Relaxed structures: BiClTe on PtS2

In the stack, the two sheets are strained by up to about 3% to share a cell.

The stack (Bi9Cl9Pt13S26Te9), relaxed in r2SCAN+rVV10:
66
Lattice="12.7287 0 0 6.3643 11.0233 0 0 0 23.3987" pbc="T T F"
S 7.343 0.282 7.001
S 3.919 1.129 7.002
S 13.22 1.98 6.999
S 9.791 2.83 7
S 6.365 3.675 7.004
S 2.936 4.522 7.002
S 12.239 5.374 7.001
S 8.813 6.221 7.002
S 5.384 7.065 7.002
S 14.683 7.913 7.001
S 11.261 8.761 7.002
S 7.835 9.607 7
S 17.132 10.457 6.998
Pt 0 -0.001 8.239
Pt 9.301 0.849 8.242
Pt 5.875 1.696 8.249
Pt 2.448 2.543 8.246
Pt 11.75 3.393 8.242
Pt 8.323 4.241 8.247
Pt 4.895 5.088 8.249
Pt 14.196 5.936 8.248
Pt 10.771 6.784 8.249
Pt 7.343 7.631 8.247
Pt 16.643 8.479 8.244
Pt 13.218 9.327 8.248
Pt 9.792 10.174 8.247
S 1.955 0.56 9.483
S 11.264 1.413 9.474
S 7.836 2.265 9.491
S 4.407 3.108 9.495
S 13.712 3.95 9.488
S 10.285 4.805 9.491
S 6.852 5.653 9.495
S 16.154 6.501 9.494
S 12.73 7.349 9.496
S 9.296 8.195 9.492
S 5.867 9.046 9.481
S 15.177 9.901 9.485
S 11.75 10.742 9.495
Te 2.435 1.402 13.009
Te 6.67 1.393 13.003
Te 10.912 1.394 13.018
Te 4.555 5.069 13.001
Te 8.792 5.069 13.003
Te 13.036 5.074 13.004
Te 6.682 8.741 13.011
Te 10.919 8.744 13.001
Te 15.16 8.737 13.006
Bi 0.311 0.169 14.78
Bi 4.556 0.17 14.776
Bi 8.795 0.171 14.779
Bi 2.434 3.843 14.776
Bi 6.674 3.846 14.774
Bi 10.916 3.847 14.779
Bi 4.551 7.516 14.777
Bi 8.795 7.519 14.777
Bi 13.038 7.518 14.777
Cl 4.552 2.62 16.401
Cl 8.796 2.618 16.401
Cl 13.039 2.619 16.401
Cl 6.674 6.292 16.401
Cl 10.919 6.292 16.402
Cl 15.162 6.296 16.402
Cl 8.793 9.968 16.401
Cl 13.038 9.97 16.402
Cl 17.283 9.969 16.4
